Relaxed surfaces of GeTe (Pca21)

Miller indices refer to the conventional cell with roughly a = 12.1 Å, b = 15.3 Å, c = 6.2 Å. A slab's termination, or an adsorbate's site, needn't be the most stable one. Unless it was free, the lattice is the bulk crystal's, which may come from another functional.

A (100) slab (20 Ge and 20 Te atoms), relaxed in r2SCAN+D4:
40
Lattice="6.3178 0 0 0 15.5792 0 0 0 23.1491" pbc="T T F"
Ge 6.064 5.119 7.141
Ge 3.532 1.987 7.175
Te 6.253 2.374 7.171
Te 2.473 5.494 7.179
Ge 2.27 8.243 7.203
Te 4.997 8.615 7.186
Ge 1.041 14.455 7.216
Te 3.767 14.826 7.229
Ge 4.822 11.362 7.283
Te 1.234 11.712 7.275
Te 3.098 2.385 9.831
Te 5.643 5.469 9.803
Ge 0.373 2.006 9.853
Ge 2.906 5.125 9.853
Ge 5.42 8.221 9.865
Te 1.841 8.572 9.878
Ge 4.217 14.446 9.908
Te 0.626 14.847 9.871
Ge 1.673 11.331 9.954
Te 4.406 11.69 9.957
Ge 1.058 1.133 13.241
Te 1.247 3.889 13.192
Ge 4.832 4.248 13.195
Te 3.785 0.733 13.278
Te 5 7.007 13.272
Ge 2.261 7.358 13.284
Te 2.484 10.11 13.346
Ge 6.064 10.454 13.296
Te 6.257 13.194 13.318
Ge 3.532 13.573 13.296
Te 0.608 0.754 15.92
Ge 4.2 1.124 15.933
Te 4.393 3.867 15.874
Ge 1.663 4.218 15.866
Ge 5.429 7.337 15.946
Te 1.838 6.964 15.963
Te 5.632 10.085 15.97
Ge 2.905 10.46 16.008
Te 3.094 13.205 15.978
Ge 0.373 13.592 15.974
